Relaxed structures from a DFT study of Sn on Hf's site in HfO2 (P21/c)

They can include metastable forms and reference structures, such as a clean host or a free molecule. Learned potentials proposed many of the starting structures, and made any amorphous part.

A periodic cell (Hf47O96Sn), relaxed in r2SCAN:
144
Lattice="-4.2421 10.3633 -5.2226 4.2421 10.3633 5.2226 11.0983 -5.1817 -5.2226" pbc="T T T"
Hf 7.747 7.56 -8.923
O 6.174 6.443 -7.946
O 6.672 3.931 -7.723
O 6.669 9.115 -7.724
O 8.481 1.732 -7.018
O 3.37 6.917 -7.016
O 8.483 6.917 -7.02
Hf 5.093 2.813 -6.748
Hf -0.02 7.987 -6.744
Hf 5.094 7.997 -6.747
Hf 7.307 0.217 -6.313
Hf 2.196 5.403 -6.306
Hf 7.309 5.405 -6.313
Hf 2.19 10.576 -6.307
Hf 7.314 10.587 -6.31
O 9.033 -0.86 -6.039
O 3.922 4.328 -6.037
O 9.035 4.327 -6.038
O -1.191 9.501 -6.037
O 3.921 9.507 -6.035
O 9.036 9.506 -6.037
O 5.736 11.744 -5.351
O 10.854 -3.845 -5.335
O 5.73 1.337 -5.339
O 10.851 1.338 -5.331
O 0.622 6.518 -5.33
O 5.738 6.527 -5.335
O 10.851 6.519 -5.333
O 0.62 11.698 -5.334
O 10.848 11.7 -5.335
O 6.229 3.852 -5.115
O 1.116 9.027 -5.105
O 6.228 9.045 -5.109
O 8.041 0.863 -4.414
O 2.932 6.046 -4.404
O 8.044 6.047 -4.411
O -2.181 11.224 -4.407
O 2.932 11.227 -4.409
O 8.032 11.221 -4.405
Hf 9.764 -0.216 -4.139
Hf 4.657 4.97 -4.134
Hf 9.763 4.967 -4.132
Hf -0.457 10.148 -4.132
Hf 9.769 10.147 -4.135
Hf 4.652 10.15 -4.133
Hf 9.776 15.333 -4.137
Hf 6.851 2.372 -3.716
Hf 11.991 2.375 -3.698
Hf 1.758 7.557 -3.693
Hf 6.872 7.561 -3.699
Hf 11.988 7.552 -3.696
Hf 1.762 12.739 -3.698
Hf 11.987 12.739 -3.699
Hf 6.876 12.754 -3.698
O 8.597 -1.725 -3.424
O 3.487 3.452 -3.428
O 8.582 3.452 -3.439
O -1.626 8.633 -3.424
O 3.485 8.639 -3.423
O 8.6 8.633 -3.427
O -1.625 13.816 -3.427
O 3.485 13.816 -3.416
O 8.609 13.817 -3.424
O 5.298 1.253 -2.727
O 10.4 1.256 -2.718
O 0.187 6.438 -2.719
O 5.305 6.437 -2.724
O 10.419 6.426 -2.721
O 0.188 11.62 -2.722
O 5.305 11.619 -2.729
O 10.414 11.62 -2.725
O 5.306 16.8 -2.718
O 5.792 -1.257 -2.497
O 0.681 3.926 -2.497
O 5.792 3.925 -2.503
O 10.887 3.9 -2.473
O 0.68 9.108 -2.491
O 5.796 9.107 -2.498
O 10.907 9.106 -2.499
O 0.683 14.29 -2.498
O 5.795 14.288 -2.483
O 2.498 1.73 -1.797
O 7.582 1.726 -1.808
O 12.729 1.726 -1.803
O 2.499 6.911 -1.795
O 7.615 6.908 -1.802
O 12.722 6.91 -1.794
O 2.498 12.09 -1.796
O 7.611 12.099 -1.791
O 2.5 17.268 -1.801
Sn 9.311 2.77 -1.564
Hf -0.894 2.805 -1.523
Hf 4.223 2.808 -1.522
Hf -0.894 7.991 -1.519
Hf 4.227 7.986 -1.521
Hf 9.337 7.989 -1.522
Hf -0.889 13.173 -1.522
Hf 4.221 13.172 -1.519
Hf 1.326 0.216 -1.089
Hf 1.324 5.398 -1.087
Hf 6.457 5.385 -1.092
Hf 11.544 5.391 -1.076
Hf 1.326 10.581 -1.084
Hf 6.44 10.583 -1.091
Hf 1.324 15.761 -1.086
O 3.049 4.32 -0.815
O 8.19 4.307 -0.807
O 13.281 4.323 -0.814
O 3.05 9.498 -0.812
O 8.164 9.501 -0.817
O 3.047 14.682 -0.808
O 4.874 6.51 -0.117
O 9.982 6.527 -0.107
O 4.867 11.697 -0.113
O 0.243 3.848 0.112
O 5.361 3.844 0.111
O 0.244 9.034 0.127
O 5.361 9.023 0.111
O 10.473 9.033 0.114
O 0.245 14.211 0.115
O 5.358 14.211 0.118
O 0.25 19.392 0.11
O 10.504 3.879 0.154
O 2.062 6.043 0.815
O 7.185 6.034 0.803
O 12.296 6.05 0.818
O 2.066 11.226 0.815
O 7.173 11.22 0.816
O 2.061 16.408 0.815
Hf 3.79 4.965 1.085
Hf 8.913 4.954 1.095
Hf 3.791 10.145 1.087
Hf 8.897 10.142 1.088
Hf 3.786 15.328 1.092
Hf 6.008 7.546 1.517
Hf 11.116 7.556 1.525
Hf 6.003 12.737 1.524
O 2.608 8.64 1.799
O 7.729 8.627 1.795
O 2.613 13.815 1.799
O 4.431 6.438 2.496
O 4.431 11.618 2.499
O 4.926 9.106 2.72
Hf 3.353 7.993 3.698

A periodic cell (Hf47O96Sn, charge -2), relaxed in r2SCAN:
144
Lattice="-4.2421 10.3633 -5.2226 4.2421 10.3633 5.2226 11.0983 -5.1817 -5.2226" pbc="T T T"
Hf 7.745 7.555 -8.908
O 6.182 6.416 -7.935
O 6.697 3.918 -7.719
O 6.681 9.03 -7.694
O 8.489 1.74 -7.007
O 3.363 6.909 -7.014
O 8.498 6.913 -7.019
Hf 5.101 2.817 -6.753
Hf -0.022 7.984 -6.75
Hf 5.1 7.985 -6.731
Hf 7.32 0.218 -6.305
Hf 2.188 5.394 -6.31
Hf 7.324 5.397 -6.311
Hf 2.169 10.555 -6.31
Hf 7.338 10.586 -6.303
O 9.042 -0.865 -6.059
O 9.07 4.355 -6.092
O -1.178 9.522 -6.05
O 3.941 9.537 -6.053
O 3.904 4.31 -6.035
O 9.059 9.495 -6.038
O 10.857 1.332 -5.368
O 10.862 -3.839 -5.328
O 5.741 1.337 -5.343
O 0.615 6.509 -5.339
O 5.725 6.489 -5.337
O 10.863 6.516 -5.337
O 0.612 11.691 -5.327
O 10.884 11.705 -5.337
O 6.208 3.856 -5.135
O 1.106 9.008 -5.118
O 6.239 8.967 -5.115
O 5.886 11.525 -5.132
O 6.358 14.35 -4.93
O 8.055 0.847 -4.395
O 2.92 6.029 -4.404
O 8.058 6.063 -4.419
O -2.183 11.206 -4.39
O 2.933 11.211 -4.402
O 8.187 11.305 -4.427
Hf 9.794 -0.241 -4.138
Hf 9.8 4.95 -4.147
Hf 4.656 4.969 -4.138
Hf -0.453 10.146 -4.138
Hf 4.685 10.158 -4.124
Hf 9.795 10.151 -4.133
Hf 9.772 15.333 -4.138
Hf 6.852 2.372 -3.733
Hf 11.99 2.381 -3.698
Hf 6.884 7.55 -3.702
Hf 11.979 7.537 -3.69
Hf 1.764 7.552 -3.706
Hf 1.774 12.736 -3.708
Hf 6.882 12.74 -3.693
Hf 11.993 12.739 -3.697
O 8.553 3.476 -3.571
O -1.606 8.607 -3.455
O 8.606 -1.729 -3.415
O 3.469 3.456 -3.43
O 3.491 8.603 -3.444
O 8.597 8.659 -3.427
O -1.619 13.811 -3.432
O 3.494 13.807 -3.434
O 8.63 13.828 -3.407
O 10.6 1.094 -2.811
O 5.171 1.243 -2.762
O 11.101 4.06 -2.666
O 0.196 6.433 -2.735
O 5.291 6.456 -2.734
O 10.365 6.477 -2.719
O 0.19 11.616 -2.727
O 5.273 11.635 -2.662
O 10.439 11.618 -2.713
O 5.303 16.809 -2.721
O 5.795 -1.259 -2.507
O 0.668 3.924 -2.488
O 5.774 3.952 -2.52
O 0.697 9.113 -2.53
O 5.791 9.129 -2.503
O 10.924 9.112 -2.496
O 0.69 14.288 -2.505
O 5.773 14.282 -2.441
O 12.755 1.747 -1.792
O 2.477 1.752 -1.777
O 7.351 1.766 -1.828
O 2.493 6.919 -1.798
O 12.715 6.901 -1.802
O 7.574 6.977 -1.775
O 2.481 12.11 -1.793
O 7.62 12.09 -1.797
O 2.484 17.299 -1.768
Hf -0.903 2.792 -1.525
Hf 4.238 2.799 -1.538
Sn 9.208 2.766 -1.527
Hf -0.876 7.989 -1.537
Hf 4.222 7.993 -1.537
Hf 9.335 7.998 -1.523
Hf -0.876 13.169 -1.527
Hf 4.221 13.169 -1.509
Hf 1.328 0.221 -1.08
Hf 1.331 5.4 -1.086
Hf 6.431 5.422 -1.074
Hf 11.523 5.36 -1.094
Hf 1.326 10.574 -1.099
Hf 6.425 10.593 -1.083
Hf 1.329 15.76 -1.088
O 3.059 4.319 -0.826
O 13.298 4.335 -0.821
O 8.151 4.495 -0.788
O 3.064 9.522 -0.838
O 8.16 9.526 -0.823
O 3.056 14.702 -0.818
O 4.844 6.534 -0.108
O 9.985 6.555 -0.102
O 4.851 11.708 -0.088
O 0.263 9.007 0.038
O 0.257 3.841 0.116
O 5.363 3.843 0.104
O 5.361 9.036 0.107
O 10.478 9.044 0.111
O 0.269 14.2 0.107
O 5.35 14.209 0.137
O 0.259 19.395 0.117
O 2.088 6.044 0.791
O 12.342 6.096 0.803
O 2.06 11.209 0.811
O 7.148 11.221 0.817
O 2.057 16.385 0.836
O 7.138 6.063 0.866
Hf 3.789 4.966 1.077
Hf 8.905 4.975 1.088
Hf 3.786 10.145 1.088
Hf 8.883 10.143 1.082
Hf 3.783 15.322 1.097
Hf 5.984 7.567 1.53
Hf 11.129 7.555 1.515
Hf 5.994 12.741 1.537
O 2.679 8.592 1.767
O 7.721 8.633 1.799
O 2.619 13.791 1.785
O 4.437 6.428 2.505
O 4.421 11.613 2.51
O 4.94 9.122 2.733
Hf 3.358 7.993 3.702

A periodic cell (Hf47O96Sn, charge +1, net moment 1 μB), relaxed in HSEsol:
144
Lattice="-4.2175 10.3054 -5.1754 4.2175 10.3054 5.1754 11.0328 -5.1527 -5.1754" pbc="T T T"
Hf 7.697 7.512 -8.842
O 6.136 6.403 -7.865
O 6.624 3.903 -7.661
O 6.633 9.059 -7.665
O 8.43 1.722 -6.956
O 8.434 6.871 -6.958
O 3.347 6.893 -6.941
Hf 5.065 2.788 -6.689
Hf 5.074 7.945 -6.686
Hf -0.021 7.952 -6.677
Hf 7.266 0.218 -6.25
Hf 7.268 5.365 -6.254
Hf 7.292 10.504 -6.252
Hf 2.189 5.374 -6.236
Hf 2.184 10.515 -6.241
O 8.984 -0.848 -5.986
O 3.908 4.31 -5.988
O 8.975 4.282 -5.965
O 8.994 9.446 -5.979
O -1.181 9.461 -5.985
O 3.916 9.473 -5.996
O 10.785 -3.826 -5.279
O 5.701 1.323 -5.279
O 10.795 1.33 -5.279
O 0.624 6.488 -5.273
O 5.709 6.481 -5.273
O 10.79 6.481 -5.278
O 0.621 11.641 -5.276
O 10.786 11.629 -5.277
O 5.723 11.652 -5.299
O 6.193 3.822 -5.069
O 1.109 8.985 -5.068
O 6.197 8.977 -5.072
O 8.003 0.875 -4.357
O 2.908 6.001 -4.351
O 8.006 6.014 -4.382
O 2.91 11.147 -4.358
O 7.985 11.142 -4.358
O -2.175 11.153 -4.365
Hf 9.716 -0.219 -4.113
Hf 4.625 4.939 -4.103
Hf 9.719 4.948 -4.1
Hf -0.457 10.093 -4.095
Hf 4.632 10.09 -4.102
Hf 9.719 10.087 -4.091
Hf 9.72 15.244 -4.098
Hf 6.813 2.372 -3.665
Hf 11.938 2.364 -3.676
Hf 1.741 7.52 -3.659
Hf 6.835 7.509 -3.67
Hf 11.924 7.516 -3.662
Hf 1.742 12.665 -3.675
Hf 6.838 12.677 -3.669
Hf 11.918 12.664 -3.665
O 3.481 13.738 -3.474
O 8.559 -1.727 -3.401
O 3.475 3.413 -3.41
O -1.614 8.578 -3.396
O 3.468 8.585 -3.404
O 8.547 8.571 -3.383
O -1.613 13.725 -3.4
O 8.552 13.73 -3.401
O 8.525 3.475 -3.329
O 10.354 1.239 -2.696
O 5.291 1.253 -2.689
O 0.187 6.397 -2.692
O 5.258 6.419 -2.685
O 10.369 6.385 -2.688
O 0.191 11.553 -2.691
O 5.277 11.556 -2.705
O 10.355 11.551 -2.689
O 5.281 16.719 -2.674
O 5.76 -1.244 -2.481
O 0.681 3.904 -2.49
O 5.741 3.925 -2.485
O 10.835 3.87 -2.461
O 0.673 9.059 -2.478
O 5.766 9.051 -2.483
O 10.839 9.053 -2.479
O 0.678 14.204 -2.487
O 5.757 14.222 -2.479
O 2.476 1.729 -1.777
O 12.651 1.72 -1.783
O 7.603 6.775 -1.792
O 2.468 6.895 -1.768
O 12.645 6.882 -1.769
O 7.56 12.036 -1.776
O 2.483 12.05 -1.79
O 2.484 17.182 -1.78
O 7.549 1.757 -1.749
Sn 9.328 2.688 -1.566
Hf -0.882 2.79 -1.515
Hf 4.189 2.786 -1.515
Hf -0.884 7.939 -1.51
Hf 9.291 7.936 -1.51
Hf 4.179 7.97 -1.514
Hf -0.879 13.087 -1.511
Hf 4.21 13.087 -1.517
Hf 1.313 0.213 -1.076
Hf 1.317 5.364 -1.083
Hf 6.289 5.408 -1.082
Hf 11.49 5.358 -1.071
Hf 1.316 10.529 -1.079
Hf 6.406 10.516 -1.079
Hf 1.318 15.667 -1.078
O 8.057 4.217 -0.782
O 3.049 4.315 -0.818
O 13.205 4.299 -0.811
O 8.111 9.426 -0.806
O 3.039 9.48 -0.817
O 3.051 14.613 -0.839
O 4.815 6.497 -0.102
O 9.904 6.464 -0.101
O 4.843 11.638 -0.114
O 0.245 3.822 0.096
O 5.332 3.836 0.098
O 10.369 3.839 0.105
O 0.247 8.985 0.113
O 5.324 8.98 0.104
O 10.412 8.969 0.104
O 0.247 14.128 0.107
O 5.328 14.129 0.099
O 0.243 19.28 0.103
O 2.041 5.989 0.815
O 7.131 6.001 0.782
O 12.199 5.991 0.819
O 7.13 11.145 0.811
O 2.049 11.159 0.809
O 2.048 16.303 0.805
Hf 3.755 4.932 1.089
Hf 8.885 4.982 1.129
Hf 3.771 10.097 1.078
Hf 8.851 10.087 1.077
Hf 3.769 15.244 1.07
Hf 5.973 7.519 1.518
Hf 11.063 7.525 1.519
Hf 5.968 12.667 1.506
O 2.611 8.578 1.77
O 7.692 8.574 1.781
O 2.608 13.73 1.772
O 4.41 6.396 2.484
O 4.407 11.553 2.482
O 4.896 9.054 2.692
Hf 3.339 7.939 3.667

A periodic cell (Hf47O96Sn), relaxed in HSEsol:
144
Lattice="-4.2175 10.3054 -5.1754 4.2175 10.3054 5.1754 11.0328 -5.1527 -5.1754" pbc="T T T"
Hf 7.7 7.52 -8.84
O 6.139 6.406 -7.867
O 6.63 3.91 -7.661
O 6.627 9.066 -7.662
O 8.423 1.735 -6.947
O 3.342 6.89 -6.944
O 8.425 6.89 -6.948
Hf 5.064 2.795 -6.689
Hf -0.019 7.941 -6.685
Hf 5.065 7.95 -6.688
Hf 7.263 0.214 -6.254
Hf 7.265 5.373 -6.254
Hf 7.267 10.527 -6.252
Hf 2.182 5.371 -6.247
Hf 2.178 10.517 -6.249
O 8.987 -0.843 -5.993
O 3.907 4.315 -5.991
O 8.989 4.314 -5.991
O -1.177 9.46 -5.99
O 3.905 9.466 -5.989
O 8.988 9.465 -5.991
O 10.792 -3.823 -5.279
O 5.698 1.33 -5.283
O 10.788 1.331 -5.274
O 0.62 6.483 -5.273
O 5.705 6.491 -5.279
O 10.788 6.484 -5.276
O 0.618 11.634 -5.278
O 10.786 11.636 -5.279
O 5.7 11.682 -5.298
O 6.19 3.829 -5.077
O 1.108 8.976 -5.067
O 6.189 8.993 -5.071
O 7.986 0.846 -4.365
O 2.908 6.001 -4.356
O 7.989 6.001 -4.363
O 7.975 11.146 -4.358
O -2.175 11.15 -4.36
O 2.906 11.152 -4.361
Hf 9.708 -0.212 -4.103
Hf 4.631 4.943 -4.098
Hf 9.707 4.941 -4.096
Hf -0.453 10.093 -4.097
Hf 4.626 10.096 -4.099
Hf 9.711 10.093 -4.1
Hf 9.719 15.249 -4.101
Hf 6.811 2.361 -3.68
Hf 11.917 2.363 -3.662
Hf 1.747 7.517 -3.658
Hf 6.83 7.52 -3.664
Hf 11.916 7.512 -3.66
Hf 1.75 12.67 -3.662
Hf 6.834 12.685 -3.663
Hf 11.915 12.67 -3.664
O 8.554 -1.728 -3.402
O 3.474 3.421 -3.405
O 8.541 3.42 -3.414
O -1.61 8.573 -3.401
O 3.473 8.579 -3.401
O 8.557 8.572 -3.404
O -1.608 13.727 -3.404
O 3.471 13.728 -3.392
O 8.565 13.727 -3.402
O 5.271 1.246 -2.693
O 10.338 1.25 -2.684
O 0.187 6.401 -2.686
O 5.276 6.4 -2.691
O 10.359 6.389 -2.689
O 0.189 11.554 -2.689
O 5.275 11.554 -2.697
O 10.354 11.554 -2.693
O 5.276 16.705 -2.686
O 5.757 -1.249 -2.482
O 0.675 3.905 -2.483
O 5.757 3.904 -2.488
O 10.818 3.877 -2.456
O 0.674 9.058 -2.477
O 5.76 9.058 -2.484
O 10.84 9.056 -2.485
O 0.677 14.211 -2.484
O 5.759 14.209 -2.469
O 2.477 1.732 -1.773
O 7.536 1.728 -1.782
O 12.647 1.727 -1.779
O 2.477 6.884 -1.771
O 7.564 6.88 -1.778
O 12.64 6.883 -1.77
O 2.476 12.034 -1.772
O 7.559 12.043 -1.767
O 2.479 17.183 -1.778
Hf -0.888 2.788 -1.512
Hf 4.199 2.791 -1.511
Sn 9.256 2.756 -1.549
Hf -0.888 7.945 -1.507
Hf 4.204 7.94 -1.51
Hf 9.284 7.942 -1.51
Hf -0.883 13.097 -1.51
Hf 4.197 13.096 -1.507
Hf 1.317 0.213 -1.078
Hf 1.314 5.366 -1.075
Hf 6.418 5.353 -1.08
Hf 11.475 5.358 -1.065
Hf 1.316 10.52 -1.072
Hf 6.402 10.522 -1.08
Hf 1.315 15.672 -1.074
O 3.038 4.307 -0.815
O 8.15 4.288 -0.809
O 13.21 4.31 -0.815
O 3.039 9.457 -0.812
O 8.123 9.459 -0.817
O 3.037 14.611 -0.809
O 4.849 6.474 -0.108
O 9.925 6.49 -0.098
O 4.841 11.632 -0.104
O 0.24 3.826 0.103
O 5.328 3.822 0.102
O 10.439 3.853 0.141
O 0.241 8.982 0.118
O 5.328 8.972 0.102
O 10.41 8.981 0.104
O 0.241 14.131 0.105
O 5.325 14.131 0.109
O 0.247 19.283 0.101
O 2.042 5.998 0.816
O 7.137 5.989 0.802
O 12.216 6.004 0.818
O 7.124 11.146 0.816
O 2.046 11.152 0.815
O 2.042 16.305 0.816
Hf 3.769 4.939 1.074
Hf 8.863 4.928 1.083
Hf 3.77 10.09 1.075
Hf 8.847 10.088 1.076
Hf 3.765 15.244 1.08
Hf 5.972 7.506 1.505
Hf 11.049 7.516 1.513
Hf 5.967 12.668 1.512
O 2.6 8.58 1.776
O 7.692 8.568 1.771
O 2.605 13.726 1.774
O 4.408 6.401 2.481
O 4.407 11.552 2.484
O 4.896 9.055 2.687
Hf 3.335 7.946 3.662

A periodic cell (Hf47O96Sn, charge -2), relaxed in HSEsol:
144
Lattice="-4.2175 10.3054 -5.1754 4.2175 10.3054 5.1754 11.0328 -5.1527 -5.1754" pbc="T T T"
Hf 7.698 7.514 -8.826
O 6.146 6.38 -7.855
O 6.654 3.898 -7.658
O 6.639 8.98 -7.634
O 8.431 1.743 -6.935
O 3.334 6.883 -6.941
O 8.441 6.884 -6.949
Hf 5.071 2.798 -6.694
Hf -0.022 7.937 -6.691
Hf 5.07 7.939 -6.673
Hf 2.173 5.361 -6.251
Hf 7.28 5.365 -6.251
Hf 2.153 10.498 -6.254
Hf 7.275 0.215 -6.245
Hf 7.293 10.525 -6.243
O 8.997 -0.847 -6.011
O 3.888 4.299 -5.989
O 9.025 4.343 -6.045
O -1.165 9.48 -6.004
O 3.923 9.499 -6.01
O 9.013 9.451 -5.99
O 10.801 -3.817 -5.272
O 5.707 1.329 -5.288
O 10.794 1.325 -5.311
O 0.612 6.475 -5.282
O 5.694 6.456 -5.28
O 10.801 6.481 -5.281
O 0.608 11.626 -5.271
O 10.821 11.64 -5.281
O 6.169 3.833 -5.096
O 6.199 8.918 -5.076
O 1.098 8.958 -5.08
O 5.853 11.46 -5.079
O 6.321 14.271 -4.891
O 2.894 5.983 -4.355
O 8.004 6.018 -4.371
O 2.904 11.133 -4.353
O 8.134 11.234 -4.381
O 7.998 0.83 -4.342
O -2.178 11.131 -4.343
Hf 9.738 -0.237 -4.101
Hf 4.628 4.944 -4.103
Hf 9.743 4.924 -4.111
Hf -0.449 10.091 -4.102
Hf 4.655 10.103 -4.089
Hf 9.74 10.095 -4.099
Hf 9.716 15.249 -4.102
Hf 6.808 2.363 -3.696
Hf 11.918 2.369 -3.661
Hf 1.751 7.512 -3.671
Hf 6.841 7.511 -3.667
Hf 11.908 7.497 -3.654
Hf 1.762 12.666 -3.674
Hf 6.84 12.671 -3.658
Hf 11.921 12.67 -3.662
O 8.508 3.445 -3.549
O 8.562 -1.731 -3.392
O 3.458 3.423 -3.408
O -1.589 8.546 -3.432
O 3.479 8.541 -3.422
O 8.553 8.599 -3.403
O -1.603 13.722 -3.409
O 3.481 13.717 -3.412
O 8.586 13.739 -3.385
O 10.543 1.085 -2.779
O 5.145 1.231 -2.729
O 0.196 6.396 -2.702
O 5.262 6.419 -2.701
O 10.308 6.439 -2.687
O 0.191 11.55 -2.695
O 10.379 11.553 -2.681
O 5.274 16.713 -2.688
O 11.031 4.037 -2.644
O 5.243 11.567 -2.632
O 5.758 -1.253 -2.492
O 0.663 3.902 -2.474
O 5.737 3.933 -2.506
O 0.691 9.061 -2.513
O 5.755 9.077 -2.487
O 10.858 9.061 -2.48
O 0.684 14.209 -2.49
O 5.736 14.202 -2.427
O 12.676 1.746 -1.769
O 2.457 1.753 -1.753
O 7.288 1.785 -1.791
O 2.471 6.892 -1.775
O 7.521 6.95 -1.751
O 12.635 6.874 -1.778
O 7.567 12.033 -1.772
O 2.459 12.054 -1.77
O 2.461 17.214 -1.745
Hf -0.895 2.775 -1.512
Hf 4.216 2.781 -1.526
Sn 9.15 2.752 -1.515
Hf -0.87 7.942 -1.523
Hf 4.199 7.946 -1.524
Hf 9.281 7.951 -1.511
Hf -0.87 13.093 -1.515
Hf 4.196 13.093 -1.497
Hf 1.319 0.218 -1.069
Hf 11.455 5.33 -1.081
Hf 1.323 5.369 -1.074
Hf 6.393 5.39 -1.064
Hf 1.317 10.513 -1.087
Hf 6.386 10.531 -1.072
Hf 1.32 15.67 -1.077
O 3.049 4.306 -0.827
O 13.228 4.322 -0.822
O 8.117 4.485 -0.794
O 3.054 9.48 -0.839
O 8.119 9.483 -0.824
O 3.046 14.631 -0.819
O 4.819 6.498 -0.1
O 9.928 6.519 -0.093
O 4.825 11.643 -0.08
O 0.26 8.957 0.034
O 0.254 3.818 0.106
O 5.33 3.821 0.094
O 5.327 8.983 0.099
O 10.414 8.992 0.102
O 0.267 14.12 0.099
O 5.318 14.128 0.128
O 0.257 19.285 0.108
O 2.071 6.001 0.789
O 12.264 6.053 0.803
O 2.043 11.138 0.809
O 7.099 11.144 0.819
O 2.037 16.282 0.835
O 7.088 6.012 0.866
Hf 3.769 4.94 1.065
Hf 8.855 4.948 1.077
Hf 3.765 10.09 1.077
Hf 8.832 10.087 1.07
Hf 3.762 15.238 1.085
Hf 5.949 7.524 1.517
Hf 11.062 7.514 1.503
Hf 5.959 12.67 1.525
O 2.669 8.534 1.744
O 7.684 8.57 1.773
O 2.612 13.703 1.761
O 4.413 6.391 2.489
O 4.398 11.547 2.495
O 4.91 9.071 2.7
Hf 3.34 7.947 3.666
